Relaxed structures from a DFT study of In at the coincidence interface of Cu(111) with Ta-terminated WC-type TaN(0001)

They can include metastable forms and reference structures, such as a clean host or a free molecule. Learned potentials proposed many of the starting structures, and made any amorphous part.

A periodic cell (Cu83InN27Ta36), relaxed in r2SCAN with the first 30 atoms held:
147
Lattice="7.5849 4.3791 0 -7.5849 4.3791 0 0 0 25.7241" pbc="T T T"
N 2.486 1.462 21.23
N -0.05 2.927 21.23
N 5.007 2.927 21.23
N -2.579 4.377 21.23
N 2.478 4.377 21.23
N 7.535 4.377 21.23
N -0.042 5.841 21.23
N 5.015 5.841 21.23
N 2.478 7.306 21.23
Ta -0.865 1.463 22.699
Ta -3.431 2.9 22.699
Ta 1.626 2.899 22.699
Ta -5.96 4.403 22.699
Ta -0.904 4.404 22.699
Ta 4.153 4.404 22.699
Ta -3.393 5.842 22.699
Ta 1.664 5.842 22.699
Ta -0.902 7.279 22.699
Cu -1.906 1.466 25.014
Cu 0.795 1.462 24.975
Cu -5.442 3.501 25.014
Cu -0.385 3.5 25.014
Cu 4.672 3.501 25.014
Cu -2.908 3.8 25.014
Cu 2.149 3.8 25.014
Cu -4.434 5.844 25.014
Cu -1.733 5.841 24.975
Cu 0.622 5.845 25.014
Cu 3.324 5.841 24.975
Cu -0.38 8.179 25.014
Cu -1.732 2.923 1.348
Cu 3.328 2.924 1.348
Cu 0.799 7.3 1.348
Cu -0.481 0.772 1.353
Cu -4.218 2.916 1.356
Cu 0.84 2.916 1.352
Cu -5.548 5.079 1.354
Cu -0.493 5.079 1.357
Cu 4.565 5.08 1.357
Cu -3.01 5.152 1.355
Cu 2.048 5.15 1.356
Cu -1.687 7.295 1.355
Cu -2.99 2.187 3.415
Cu -0.461 2.201 3.404
Cu 2.072 2.187 3.404
Cu -6.793 4.378 3.405
Cu -4.258 4.384 3.405
Cu -1.74 4.381 3.413
Cu 0.8 4.381 3.405
Cu 3.323 4.382 3.415
Cu 5.859 4.384 3.405
Cu -2.985 6.582 3.411
Cu -0.457 6.561 3.412
Cu 2.07 6.576 3.414
Cu 0.805 1.462 5.445
Cu -1.723 1.466 5.459
Cu -5.519 3.651 5.459
Cu -3.001 3.655 5.469
Cu -0.467 3.654 5.458
Cu 2.069 3.651 5.46
Cu 4.605 3.661 5.468
Cu -4.248 5.848 5.457
Cu -1.724 5.841 5.47
Cu 0.808 5.831 5.468
Cu 3.333 5.841 5.481
Cu -0.459 8.026 5.458
Cu -0.454 0.726 7.495
Cu -4.268 2.925 7.54
Cu -1.744 2.934 7.51
Cu 0.8 2.924 7.495
Cu 3.356 2.938 7.509
Cu -5.507 5.118 7.495
Cu -2.99 5.116 7.527
Cu -0.456 5.106 7.527
Cu 2.08 5.095 7.54
Cu 4.612 5.128 7.54
Cu -1.715 7.305 7.527
Cu 0.81 7.278 7.509
Cu -0.512 2.19 9.505
Cu 2.099 2.242 9.503
Cu -6.744 4.334 9.504
Cu -3.022 2.231 9.609
Cu -4.256 4.385 9.598
Cu -1.706 4.398 9.584
Cu 0.813 4.37 9.598
Cu 3.392 4.394 9.61
Cu 5.876 4.388 9.599
Cu 2.059 6.52 9.611
Cu -2.973 6.554 9.585
Cu -0.475 6.573 9.583
In 0.809 1.461 11.643
Cu -0.456 3.594 11.646
Cu -4.293 5.872 11.636
Cu -0.394 8.05 11.644
Cu -1.922 1.457 11.703
Cu -5.403 3.479 11.712
Cu 4.71 3.522 11.691
Cu -2.918 3.8 11.688
Cu 2.179 3.822 11.71
Cu -1.717 5.84 11.737
Cu 0.651 5.813 11.68
Cu 3.336 5.84 11.73
Ta -0.88 1.462 14.049
Ta -3.43 2.901 14.017
Ta -0.904 4.407 14.026
Ta 4.151 4.402 14.017
Ta -3.392 5.84 14.023
Ta 1.662 5.843 14.016
Ta -0.907 7.279 14.024
Ta 1.632 2.915 14.051
Ta -5.953 4.389 14.052
N 2.488 1.463 15.5
N -0.053 2.93 15.501
N 5.005 2.927 15.491
N -2.579 4.378 15.492
N 2.478 4.38 15.494
N 7.532 4.375 15.501
N -0.043 5.843 15.491
N 5.011 5.841 15.493
N 2.479 7.304 15.495
Ta -0.891 1.462 16.922
Ta -3.419 2.922 16.916
Ta 1.637 2.922 16.922
Ta -5.947 4.382 16.923
Ta -0.891 4.382 16.918
Ta 4.166 4.381 16.916
Ta -3.419 5.841 16.917
Ta 1.637 5.842 16.916
Ta -0.891 7.301 16.918
N 2.482 1.462 18.365
N -0.048 2.923 18.365
N 5.008 2.922 18.363
N -2.577 4.381 18.363
N 2.48 4.382 18.363
N 7.536 4.381 18.365
N -0.047 5.842 18.363
N 5.009 5.842 18.363
N 2.481 7.301 18.363
Ta -0.891 1.462 19.81
Ta -3.418 2.922 19.809
Ta 1.638 2.922 19.81
Ta -5.947 4.381 19.81
Ta -0.89 4.381 19.809
Ta 4.167 4.381 19.809
Ta -3.419 5.841 19.809
Ta 1.638 5.841 19.808
Ta -0.89 7.301 19.809

A periodic cell (Cu83InN27Ta36), relaxed in r2SCAN with the first 30 atoms held:
147
Lattice="7.5849 4.3791 0 -7.5849 4.3791 0 0 0 25.7241" pbc="T T T"
N 2.486 1.462 21.23
N -0.05 2.927 21.23
N 5.007 2.927 21.23
N -2.579 4.377 21.23
N 2.478 4.377 21.23
N 7.535 4.377 21.23
N -0.042 5.841 21.23
N 5.015 5.841 21.23
N 2.478 7.306 21.23
Ta -0.865 1.463 22.699
Ta -3.431 2.9 22.699
Ta 1.626 2.899 22.699
Ta -5.96 4.403 22.699
Ta -0.904 4.404 22.699
Ta 4.153 4.404 22.699
Ta -3.393 5.842 22.699
Ta 1.664 5.842 22.699
Ta -0.902 7.279 22.699
Cu -1.906 1.466 25.014
Cu 0.795 1.462 24.975
Cu -5.442 3.501 25.014
Cu -0.385 3.5 25.014
Cu 4.672 3.501 25.014
Cu -2.908 3.8 25.014
Cu 2.149 3.8 25.014
Cu -4.434 5.844 25.014
Cu -1.733 5.841 24.975
Cu 0.622 5.845 25.014
Cu 3.324 5.841 24.975
Cu -0.38 8.179 25.014
Cu -1.721 2.933 1.348
Cu 3.335 2.932 1.346
Cu -0.472 0.781 1.355
Cu -4.209 2.926 1.355
Cu 0.848 2.927 1.353
Cu -5.541 5.088 1.359
Cu -0.485 5.09 1.359
Cu 4.575 5.09 1.358
Cu -3.002 5.159 1.357
Cu 2.056 5.162 1.352
Cu -1.681 7.305 1.355
Cu 0.805 7.311 1.351
Cu -2.969 2.206 3.411
Cu -0.441 2.22 3.407
Cu 2.086 2.203 3.406
Cu -6.779 4.395 3.418
Cu -4.243 4.397 3.412
Cu -1.725 4.399 3.416
Cu 0.816 4.404 3.402
Cu 3.337 4.4 3.405
Cu 5.876 4.401 3.409
Cu -2.974 6.597 3.409
Cu -0.447 6.583 3.417
Cu 2.084 6.596 3.41
Cu -1.689 1.495 5.461
Cu 0.831 1.486 5.459
Cu -5.5 3.671 5.476
Cu -2.972 3.676 5.477
Cu -0.439 3.686 5.458
Cu 2.089 3.678 5.45
Cu 4.619 3.683 5.458
Cu -4.231 5.865 5.463
Cu -1.713 5.87 5.472
Cu 0.826 5.871 5.465
Cu 3.359 5.868 5.457
Cu -0.442 8.053 5.482
Cu -0.409 0.761 7.526
Cu -4.23 2.944 7.535
Cu -1.683 2.969 7.525
Cu 0.832 2.959 7.498
Cu 3.366 2.954 7.503
Cu -5.483 5.133 7.518
Cu -2.966 5.14 7.54
Cu 2.106 5.143 7.502
Cu -0.443 5.165 7.511
Cu 4.659 5.165 7.497
Cu -1.712 7.34 7.538
Cu 0.83 7.326 7.555
Cu 2.087 2.223 9.524
Cu 0.796 4.447 9.519
Cu 3.473 4.453 9.497
Cu -0.417 2.203 9.575
Cu -2.948 2.273 9.573
Cu -6.697 4.415 9.616
Cu -4.216 4.395 9.601
Cu -1.666 4.436 9.596
Cu 5.935 4.429 9.591
Cu -2.976 6.58 9.614
Cu 2.094 6.558 9.617
Cu -0.472 6.651 9.609
Cu -1.777 1.516 11.634
In 2.227 3.86 11.627
Cu 0.842 1.521 11.742
Cu -5.398 3.538 11.695
Cu -0.396 3.568 11.66
Cu 4.865 3.571 11.703
Cu -2.873 3.804 11.697
Cu -4.368 5.794 11.66
Cu -1.733 5.842 11.737
Cu 0.597 5.961 11.7
Cu 3.488 5.977 11.732
Cu -0.299 8.247 11.723
Ta -0.875 1.457 14.011
Ta -3.434 2.911 14.026
Ta -5.964 4.398 14.021
Ta -0.908 4.402 14.021
Ta 4.147 4.402 14.031
Ta -3.395 5.84 14.021
Ta 1.667 5.841 14.023
Ta -0.905 7.281 14.014
Ta 1.605 2.876 14.092
N 2.484 1.453 15.505
N -0.064 2.922 15.504
N 5.003 2.926 15.489
N -2.58 4.38 15.491
N 2.474 4.374 15.504
N 7.529 4.374 15.485
N -0.044 5.84 15.486
N 5.009 5.84 15.49
N 2.473 7.305 15.491
Ta -0.896 1.459 16.915
Ta -3.422 2.92 16.916
Ta 1.634 2.92 16.93
Ta -5.95 4.378 16.917
Ta -0.894 4.38 16.917
Ta 4.163 4.379 16.918
Ta -3.421 5.84 16.917
Ta 1.634 5.839 16.916
Ta -0.893 7.299 16.912
N 2.48 1.459 18.366
N -0.052 2.92 18.365
N 5.007 2.921 18.362
N -2.578 4.38 18.362
N 2.478 4.381 18.366
N 7.534 4.379 18.361
N -0.049 5.841 18.361
N 5.007 5.84 18.362
N 2.478 7.3 18.362
Ta -0.892 1.461 19.808
Ta -3.419 2.921 19.808
Ta 1.637 2.921 19.811
Ta -5.948 4.38 19.809
Ta -0.891 4.38 19.809
Ta 4.166 4.38 19.809
Ta -3.42 5.84 19.809
Ta 1.636 5.841 19.809
Ta -0.891 7.3 19.807

A periodic cell (Cu83InN27Ta36), relaxed in r2SCAN with the first 30 atoms held:
147
Lattice="7.5849 4.3791 0 -7.5849 4.3791 0 0 0 25.7241" pbc="T T T"
N 2.486 1.462 21.23
N -0.05 2.927 21.23
N 5.007 2.927 21.23
N -2.579 4.377 21.23
N 2.478 4.377 21.23
N 7.535 4.377 21.23
N -0.042 5.841 21.23
N 5.015 5.841 21.23
N 2.478 7.306 21.23
Ta -0.865 1.463 22.699
Ta -3.431 2.9 22.699
Ta 1.626 2.899 22.699
Ta -5.96 4.403 22.699
Ta -0.904 4.404 22.699
Ta 4.153 4.404 22.699
Ta -3.393 5.842 22.699
Ta 1.664 5.842 22.699
Ta -0.902 7.279 22.699
Cu -1.906 1.466 25.014
Cu 0.795 1.462 24.975
Cu -5.442 3.501 25.014
Cu -0.385 3.5 25.014
Cu 4.672 3.501 25.014
Cu -2.908 3.8 25.014
Cu 2.149 3.8 25.014
Cu -4.434 5.844 25.014
Cu -1.733 5.841 24.975
Cu 0.622 5.845 25.014
Cu 3.324 5.841 24.975
Cu -0.38 8.179 25.014
Cu 3.311 2.926 1.346
Cu -0.497 0.775 1.354
Cu -4.234 2.917 1.36
Cu -1.748 2.926 1.35
Cu 0.823 2.92 1.354
Cu -5.565 5.082 1.353
Cu -0.51 5.084 1.358
Cu 4.55 5.084 1.359
Cu -3.028 5.154 1.354
Cu 2.03 5.153 1.355
Cu -1.704 7.299 1.359
Cu 0.782 7.302 1.351
Cu -3.017 2.191 3.421
Cu -0.49 2.207 3.407
Cu 2.04 2.192 3.403
Cu -6.822 4.383 3.409
Cu -4.29 4.387 3.406
Cu -1.774 4.389 3.414
Cu 0.767 4.389 3.405
Cu 3.292 4.386 3.411
Cu 5.833 4.392 3.411
Cu -3.017 6.587 3.409
Cu -0.488 6.57 3.42
Cu 2.039 6.578 3.417
Cu -1.76 1.477 5.475
Cu 0.76 1.469 5.452
Cu -5.563 3.647 5.462
Cu -3.046 3.659 5.475
Cu -0.521 3.67 5.456
Cu 2.021 3.659 5.456
Cu 4.565 3.671 5.459
Cu 0.761 5.842 5.477
Cu 3.291 5.842 5.48
Cu -4.294 5.851 5.455
Cu -1.775 5.854 5.473
Cu -0.499 8.038 5.475
Cu -0.506 0.737 7.534
Cu -4.318 2.921 7.543
Cu -1.796 2.942 7.533
Cu 0.702 2.955 7.478
Cu 3.316 2.955 7.484
Cu -5.569 5.094 7.484
Cu -3.048 5.115 7.535
Cu -0.528 5.135 7.531
Cu 2.017 5.107 7.542
Cu 4.56 5.138 7.537
Cu -1.772 7.319 7.533
Cu 0.751 7.294 7.538
Cu -3.074 2.242 9.617
Cu -0.622 2.157 9.607
In 1.975 2.258 9.65
Cu -6.844 4.337 9.603
Cu -4.295 4.351 9.633
Cu -1.755 4.396 9.61
Cu 5.786 4.387 9.613
Cu 0.693 4.482 9.627
Cu 3.342 4.473 9.626
Cu -2.998 6.536 9.602
Cu -0.55 6.612 9.616
Cu 1.993 6.552 9.615
Cu -1.955 1.448 11.72
Cu -5.544 3.509 11.691
Cu -0.433 3.499 11.688
Cu 4.573 3.488 11.688
Cu -2.966 3.796 11.697
Cu -1.807 5.838 11.747
Cu 0.542 5.871 11.738
Cu 3.292 5.908 11.746
Cu -0.508 8.162 11.676
Cu 0.684 1.415 11.809
Cu 2.082 3.912 11.776
Cu -4.507 5.794 11.82
Ta -0.87 1.461 14.032
Ta -3.424 2.9 14.025
Ta 1.633 2.887 14.033
Ta -5.949 4.401 14.031
Ta -0.89 4.404 14.019
Ta 4.159 4.405 14.017
Ta -3.375 5.84 14.047
Ta 1.667 5.837 14.026
Ta -0.893 7.277 14.021
N 2.495 1.459 15.499
N -0.045 2.925 15.494
N 5.014 2.929 15.496
N -2.569 4.375 15.497
N 2.484 4.374 15.491
N 7.54 4.377 15.494
N -0.035 5.84 15.491
N 5.017 5.841 15.494
N 2.484 7.303 15.495
Ta -0.886 1.461 16.918
Ta -3.413 2.921 16.917
Ta 1.643 2.921 16.918
Ta -5.942 4.379 16.918
Ta -0.884 4.379 16.916
Ta 4.171 4.38 16.915
Ta -3.413 5.84 16.921
Ta 1.643 5.839 16.916
Ta -0.884 7.301 16.916
N 2.485 1.461 18.364
N -0.044 2.922 18.363
N 5.013 2.922 18.363
N -2.572 4.38 18.363
N 2.484 4.38 18.362
N 7.541 4.38 18.363
N -0.043 5.84 18.362
N 5.013 5.84 18.363
N 2.484 7.3 18.363
Ta -0.889 1.461 19.809
Ta -3.416 2.921 19.809
Ta 1.64 2.922 19.809
Ta -5.945 4.38 19.809
Ta -0.888 4.38 19.808
Ta 4.169 4.38 19.808
Ta -3.417 5.841 19.809
Ta 1.639 5.84 19.808
Ta -0.888 7.301 19.808

A periodic cell (Cu83InN27Ta36), relaxed in r2SCAN with the first 30 atoms held:
147
Lattice="7.5849 4.3791 0 -7.5849 4.3791 0 0 0 25.7241" pbc="T T T"
N 2.486 1.462 21.23
N -0.05 2.927 21.23
N 5.007 2.927 21.23
N -2.579 4.377 21.23
N 2.478 4.377 21.23
N 7.535 4.377 21.23
N -0.042 5.841 21.23
N 5.015 5.841 21.23
N 2.478 7.306 21.23
Ta -0.865 1.463 22.699
Ta -3.431 2.9 22.699
Ta 1.626 2.899 22.699
Ta -5.96 4.403 22.699
Ta -0.904 4.404 22.699
Ta 4.153 4.404 22.699
Ta -3.393 5.842 22.699
Ta 1.664 5.842 22.699
Ta -0.902 7.279 22.699
Cu -1.906 1.466 25.014
Cu 0.795 1.462 24.975
Cu -5.442 3.501 25.014
Cu -0.385 3.5 25.014
Cu 4.672 3.501 25.014
Cu -2.908 3.8 25.014
Cu 2.149 3.8 25.014
Cu -4.434 5.844 25.014
Cu -1.733 5.841 24.975
Cu 0.622 5.845 25.014
Cu 3.324 5.841 24.975
Cu -0.38 8.179 25.014
Cu -1.733 2.923 1.348
Cu 3.324 2.921 1.348
Cu 0.797 7.301 1.348
Cu -0.485 0.772 1.357
Cu -4.219 2.914 1.353
Cu 0.835 2.916 1.358
Cu -5.552 5.08 1.354
Cu -0.492 5.08 1.359
Cu 2.045 5.148 1.358
Cu 4.562 5.077 1.358
Cu -3.01 5.151 1.353
Cu -1.689 7.295 1.357
Cu -2.992 2.183 3.409
Cu -0.469 2.203 3.414
Cu 2.064 2.185 3.41
Cu -6.798 4.381 3.41
Cu -4.26 4.382 3.399
Cu -1.739 4.381 3.41
Cu 0.796 4.382 3.417
Cu 3.316 4.372 3.415
Cu 5.853 4.382 3.414
Cu -2.989 6.578 3.409
Cu -0.456 6.567 3.415
Cu 2.067 6.576 3.41
Cu -1.736 1.464 5.474
Cu 0.785 1.469 5.458
Cu -2.997 3.648 5.455
Cu 2.057 3.642 5.479
Cu 4.591 3.644 5.475
Cu -5.525 3.652 5.455
Cu -0.472 3.658 5.478
Cu -4.256 5.842 5.454
Cu -1.716 5.846 5.458
Cu 0.808 5.842 5.477
Cu 3.326 5.823 5.458
Cu -0.463 8.034 5.475
Cu -0.475 0.735 7.53
Cu -4.264 2.881 7.481
Cu -1.735 2.927 7.541
Cu 0.78 2.927 7.54
Cu 3.324 2.913 7.542
Cu -5.552 5.136 7.48
Cu -2.955 5.125 7.48
Cu -0.45 5.123 7.539
Cu 2.067 5.091 7.539
Cu 4.593 5.099 7.53
Cu -1.72 7.307 7.531
Cu 0.806 7.301 7.541
Cu -2.978 2.148 9.601
Cu -0.479 2.159 9.61
Cu 2.005 2.277 9.634
Cu -6.829 4.388 9.599
Cu -1.624 4.387 9.632
Cu 0.8 4.381 9.619
Cu 3.364 4.382 9.609
Cu 5.856 4.381 9.613
Cu 2.02 6.476 9.634
Cu -2.962 6.604 9.602
Cu -0.484 6.599 9.609
In -4.256 4.382 9.658
Cu -1.864 1.448 11.693
Cu 0.777 1.419 11.743
Cu -0.337 3.485 11.712
Cu 4.668 3.538 11.696
Cu 2.144 3.842 11.711
Cu 0.592 5.811 11.71
Cu 3.372 5.844 11.743
Cu -1.756 5.876 11.743
Cu -0.405 8.148 11.692
Cu -5.48 3.433 11.789
Cu -2.825 3.792 11.788
Cu -4.469 5.91 11.789
Ta -0.868 1.464 14.024
Ta -3.439 2.892 14.042
Ta 1.627 2.9 14.018
Ta -5.963 4.413 14.042
Ta -0.903 4.402 14.019
Ta 4.153 4.4 14.025
Ta -3.382 5.838 14.042
Ta 1.662 5.841 14.018
Ta -0.9 7.28 14.024
N 2.489 1.464 15.498
N -0.051 2.928 15.49
N 5.008 2.927 15.497
N -2.578 4.373 15.498
N 2.477 4.376 15.49
N 7.533 4.379 15.497
N -0.041 5.841 15.489
N 5.013 5.839 15.497
N 2.474 7.307 15.498
Ta -0.891 1.462 16.917
Ta -3.419 2.921 16.921
Ta 1.638 2.923 16.915
Ta -5.947 4.382 16.921
Ta -0.889 4.381 16.915
Ta 4.166 4.38 16.917
Ta -3.418 5.841 16.921
Ta 1.637 5.841 16.915
Ta -0.889 7.301 16.917
N 2.481 1.463 18.364
N -0.048 2.922 18.362
N 5.009 2.922 18.363
N -2.575 4.381 18.364
N 2.48 4.381 18.362
N 7.536 4.381 18.363
N -0.047 5.841 18.362
N 5.01 5.841 18.363
N 2.48 7.301 18.364
Ta -0.891 1.462 19.809
Ta -3.418 2.922 19.809
Ta 1.638 2.922 19.808
Ta -5.947 4.381 19.809
Ta -0.89 4.381 19.808
Ta 4.167 4.381 19.809
Ta -3.419 5.841 19.809
Ta 1.638 5.841 19.808
Ta -0.89 7.301 19.808

A periodic cell (Cu84InN27Ta36), relaxed in r2SCAN with the first 30 atoms held:
148
Lattice="7.5849 4.3791 0 -7.5849 4.3791 0 0 0 25.7241" pbc="T T T"
N 2.486 1.462 21.23
N -0.05 2.927 21.23
N 5.007 2.927 21.23
N -2.579 4.377 21.23
N 2.478 4.377 21.23
N 7.535 4.377 21.23
N -0.042 5.841 21.23
N 5.015 5.841 21.23
N 2.478 7.306 21.23
Ta -0.865 1.463 22.699
Ta -3.431 2.9 22.699
Ta 1.626 2.899 22.699
Ta -5.96 4.403 22.699
Ta -0.904 4.404 22.699
Ta 4.153 4.404 22.699
Ta -3.393 5.842 22.699
Ta 1.664 5.842 22.699
Ta -0.902 7.279 22.699
Cu -1.906 1.466 25.014
Cu 0.795 1.462 24.975
Cu -5.442 3.501 25.014
Cu -0.385 3.5 25.014
Cu 4.672 3.501 25.014
Cu -2.908 3.8 25.014
Cu 2.149 3.8 25.014
Cu -4.434 5.844 25.014
Cu -1.733 5.841 24.975
Cu 0.622 5.845 25.014
Cu 3.324 5.841 24.975
Cu -0.38 8.179 25.014
Cu -0.478 0.776 1.343
Cu -4.21 2.916 1.338
Cu -1.724 2.925 1.337
Cu 0.845 2.917 1.342
Cu 3.331 2.921 1.335
Cu -5.546 5.076 1.343
Cu -0.488 5.081 1.341
Cu 4.569 5.079 1.341
Cu -3.005 5.153 1.343
Cu 2.05 5.153 1.34
Cu -1.686 7.297 1.345
Cu 0.8 7.302 1.335
Cu -2.974 2.19 3.379
Cu -0.45 2.205 3.391
Cu 2.078 2.178 3.382
Cu -6.793 4.381 3.386
Cu -4.248 4.383 3.379
Cu -1.723 4.388 3.388
Cu 0.81 4.386 3.378
Cu 3.331 4.379 3.38
Cu 5.86 4.387 3.384
Cu -2.982 6.578 3.396
Cu -0.454 6.568 3.388
Cu 2.078 6.584 3.377
Cu -1.713 1.471 5.433
Cu 0.812 1.458 5.434
Cu 2.084 3.638 5.404
Cu -5.514 3.662 5.42
Cu -2.969 3.665 5.414
Cu -0.439 3.666 5.434
Cu 4.605 3.652 5.441
Cu -4.246 5.836 5.44
Cu -1.71 5.848 5.445
Cu 3.352 5.845 5.403
Cu 0.819 5.851 5.416
Cu -0.468 8.036 5.431
Cu -4.22 2.944 7.415
Cu 2.1 5.069 7.401
Cu -0.443 0.736 7.481
Cu -1.699 2.943 7.459
Cu 0.844 2.925 7.463
Cu 3.356 2.915 7.492
Cu -5.507 5.115 7.51
Cu -2.972 5.129 7.482
Cu -0.423 5.143 7.492
Cu 4.608 5.109 7.476
Cu -1.713 7.302 7.518
Cu 0.786 7.333 7.454
Cu 2.072 6.494 9.28
Cu -2.974 2.18 9.471
Cu -0.387 2.224 9.452
Cu -4.207 4.367 9.528
Cu -1.706 4.422 9.485
Cu 0.822 4.397 9.514
Cu 5.903 4.412 9.529
Cu 2.128 2.213 9.578
Cu -6.717 4.412 9.602
Cu 3.354 4.369 9.572
Cu -2.983 6.598 9.586
Cu -0.465 6.627 9.634
Cu -1.457 1.553 11.469
Cu -0.543 3.77 11.513
Cu -2.879 3.443 11.558
In 2.194 7.167 11.624
Cu 0.94 2.024 11.688
Cu 3.356 2.95 11.734
Cu 3.929 5.416 11.727
Cu -2.278 5.626 11.697
Cu 5.548 3.568 11.789
Cu 1.699 4.498 11.813
Cu -4.694 5.119 11.839
Cu 0.153 8.597 11.938
Cu -0.057 6.105 11.966
Ta -0.885 1.452 13.992
Ta -3.445 2.912 14.016
Ta 1.641 2.911 14.033
Ta -0.899 4.399 14.001
Ta -3.411 5.851 14.048
Ta -5.949 4.381 14.086
Ta 4.152 4.367 14.052
Ta 1.629 5.832 14.097
Ta -0.897 7.305 14.085
N 2.48 1.464 15.51
N -0.051 2.92 15.482
N 5.002 2.922 15.519
N -2.58 4.38 15.49
N 2.475 4.372 15.515
N 7.53 4.385 15.511
N -0.055 5.836 15.515
N 5.003 5.839 15.488
N 2.477 7.302 15.524
Ta -0.895 1.464 16.914
Ta -3.42 2.92 16.92
Ta 1.632 2.921 16.925
Ta -5.95 4.382 16.938
Ta -0.895 4.377 16.917
Ta 4.164 4.382 16.93
Ta -3.422 5.838 16.929
Ta 1.635 5.839 16.941
Ta -0.894 7.3 16.939
N 2.479 1.463 18.372
N -0.052 2.921 18.364
N 5.005 2.921 18.373
N -2.577 4.379 18.366
N 2.478 4.379 18.373
N 7.533 4.384 18.372
N -0.051 5.837 18.373
N 5.009 5.842 18.366
N 2.481 7.301 18.374
Ta -0.892 1.462 19.811
Ta -3.419 2.921 19.812
Ta 1.637 2.922 19.813
Ta -5.948 4.381 19.816
Ta -0.891 4.38 19.811
Ta 4.166 4.381 19.814
Ta -3.42 5.84 19.814
Ta 1.637 5.84 19.816
Ta -0.891 7.301 19.816

A periodic cell (Cu84InN27Ta36), relaxed in r2SCAN with the first 30 atoms held:
148
Lattice="7.5849 4.3791 0 -7.5849 4.3791 0 0 0 25.7241" pbc="T T T"
N 2.486 1.462 21.23
N -0.05 2.927 21.23
N 5.007 2.927 21.23
N -2.579 4.377 21.23
N 2.478 4.377 21.23
N 7.535 4.377 21.23
N -0.042 5.841 21.23
N 5.015 5.841 21.23
N 2.478 7.306 21.23
Ta -0.865 1.463 22.699
Ta -3.431 2.9 22.699
Ta 1.626 2.899 22.699
Ta -5.96 4.403 22.699
Ta -0.904 4.404 22.699
Ta 4.153 4.404 22.699
Ta -3.393 5.842 22.699
Ta 1.664 5.842 22.699
Ta -0.902 7.279 22.699
Cu -1.906 1.466 25.014
Cu 0.795 1.462 24.975
Cu -5.442 3.501 25.014
Cu -0.385 3.5 25.014
Cu 4.672 3.501 25.014
Cu -2.908 3.8 25.014
Cu 2.149 3.8 25.014
Cu -4.434 5.844 25.014
Cu -1.733 5.841 24.975
Cu 0.622 5.845 25.014
Cu 3.324 5.841 24.975
Cu -0.38 8.179 25.014
Cu -0.484 0.775 1.341
Cu -4.217 2.915 1.341
Cu -1.732 2.923 1.339
Cu 0.839 2.914 1.341
Cu 3.325 2.923 1.334
Cu -5.548 5.077 1.341
Cu -0.496 5.078 1.342
Cu 4.56 5.079 1.342
Cu -3.01 5.154 1.34
Cu 2.041 5.151 1.339
Cu -1.689 7.299 1.339
Cu 0.796 7.302 1.33
Cu -2.991 2.186 3.391
Cu -0.463 2.201 3.391
Cu 2.068 2.182 3.38
Cu -6.794 4.381 3.378
Cu -4.253 4.38 3.378
Cu -1.741 4.381 3.392
Cu 0.79 4.378 3.378
Cu 3.311 4.381 3.381
Cu 5.852 4.392 3.378
Cu -2.989 6.584 3.38
Cu -0.464 6.568 3.378
Cu 2.063 6.577 3.377
Cu -1.729 1.475 5.443
Cu 0.802 1.461 5.422
Cu -5.514 3.649 5.411
Cu -2.988 3.648 5.444
Cu 2.05 3.646 5.416
Cu -0.475 3.65 5.444
Cu 4.588 3.668 5.415
Cu -4.245 5.839 5.414
Cu -1.729 5.848 5.422
Cu 0.789 5.84 5.411
Cu 3.321 5.841 5.423
Cu -0.466 8.044 5.411
Cu 3.328 2.927 7.429
Cu -5.502 5.102 7.439
Cu 2.042 5.105 7.441
Cu -1.726 7.329 7.44
Cu 0.8 7.305 7.433
Cu -0.468 0.75 7.476
Cu -4.243 2.921 7.475
Cu 0.783 2.911 7.478
Cu -2.971 5.109 7.476
Cu -0.475 5.106 7.476
Cu 4.587 5.138 7.478
Cu -1.729 2.926 7.55
Cu 2.071 2.166 9.447
Cu 3.301 4.393 9.449
Cu -2.97 6.596 9.445
Cu -6.778 4.401 9.455
Cu -4.229 4.397 9.513
Cu 0.797 4.357 9.518
Cu 5.833 4.405 9.516
Cu -0.482 6.572 9.453
Cu 2.079 6.56 9.456
Cu -0.471 2.148 9.621
Cu -3.028 2.229 9.623
Cu -1.682 4.402 9.62
Cu 2.042 3.431 11.498
Cu 4.42 3.782 11.499
Cu -4.05 5.927 11.493
In 0.799 7.298 11.608
Cu 1.286 1.122 11.67
Cu 2.793 5.592 11.673
Cu -1.674 6.422 11.667
Cu -4.476 3.595 11.811
Cu 6.65 4.588 11.813
Cu 0.23 4.96 11.819
Cu -2.567 1.806 11.932
Cu -0.345 2.749 11.932
Cu -2.273 4.199 11.93
Ta 1.619 2.915 13.996
Ta 4.169 4.4 13.997
Ta -3.404 5.828 13.995
Ta -0.9 7.289 14.049
Ta -0.9 1.465 14.092
Ta -3.412 2.927 14.091
Ta -5.952 4.394 14.05
Ta -0.889 4.371 14.092
Ta 1.652 5.837 14.052
N 2.481 1.463 15.487
N -0.044 2.922 15.519
N 5.007 2.921 15.487
N -2.579 4.385 15.518
N 2.481 4.38 15.488
N 7.536 4.376 15.514
N -0.044 5.842 15.515
N 5.006 5.837 15.519
N 2.477 7.304 15.515
Ta -0.89 1.46 16.941
Ta -3.421 2.921 16.941
Ta 1.641 2.921 16.917
Ta -5.947 4.382 16.928
Ta -0.89 4.383 16.941
Ta 4.164 4.378 16.917
Ta -3.421 5.844 16.917
Ta 1.638 5.84 16.929
Ta -0.892 7.301 16.928
N 2.482 1.464 18.366
N -0.044 2.922 18.374
N 5.007 2.922 18.366
N -2.578 4.384 18.374
N 2.482 4.379 18.366
N 7.538 4.379 18.374
N -0.047 5.843 18.374
N 5.008 5.838 18.374
N 2.479 7.301 18.374
Ta -0.89 1.461 19.816
Ta -3.418 2.922 19.816
Ta 1.639 2.922 19.811
Ta -5.946 4.381 19.814
Ta -0.89 4.381 19.816
Ta 4.166 4.38 19.811
Ta -3.419 5.842 19.811
Ta 1.638 5.84 19.814
Ta -0.891 7.301 19.814
